Relaxed surfaces of WS2 (P-62c)

Miller indices refer to the conventional cell with roughly a = 8.4 Å, c = 13.0 Å. A slab's termination, or an adsorbate's site, needn't be the most stable one. Unless it was free, the lattice is the bulk crystal's, which may come from another functional.

A (0001) slab (28 S and 14 W atoms), relaxed in r2SCAN+D4:
42
Lattice="8.3909 0 0 -4.1955 7.2667 0 0 0 24.4087" pbc="T T F"
S 1.799 0.348 7.368
S 7.19 1.384 7.368
S 4.195 2.422 7.37
S 1.199 3.461 7.369
S -1.798 4.498 7.369
S 3.598 5.534 7.368
S 0.599 6.575 7.369
W 3.598 0.693 8.932
W 0.597 1.732 8.929
W 5.992 2.769 8.932
W 2.997 3.805 8.932
W 0 4.844 8.93
W -2.994 5.884 8.929
W 2.397 6.918 8.929
S 1.797 0.352 10.486
S 7.188 1.38 10.486
S 4.195 2.422 10.496
S 1.195 3.461 10.493
S -1.795 4.501 10.493
S 3.602 5.534 10.486
S 0.6 6.571 10.493
S 4.796 0.696 13.916
S -0.594 1.732 13.922
S 2.4 2.766 13.916
S 5.391 3.805 13.916
S 0 4.844 13.912
S 2.992 5.886 13.922
S -2.398 6.915 13.922
W 6.593 0.349 15.48
W 1.201 1.383 15.48
W 4.195 2.422 15.479
W -1.199 3.462 15.477
W 1.797 4.498 15.477
W 4.793 5.535 15.48
W -0.598 6.574 15.477
S 4.794 0.692 17.04
S -0.598 1.732 17.04
S 2.398 2.769 17.04
S 5.394 3.806 17.04
S 0 4.844 17.038
S 2.994 5.883 17.04
S -2.396 6.918 17.04
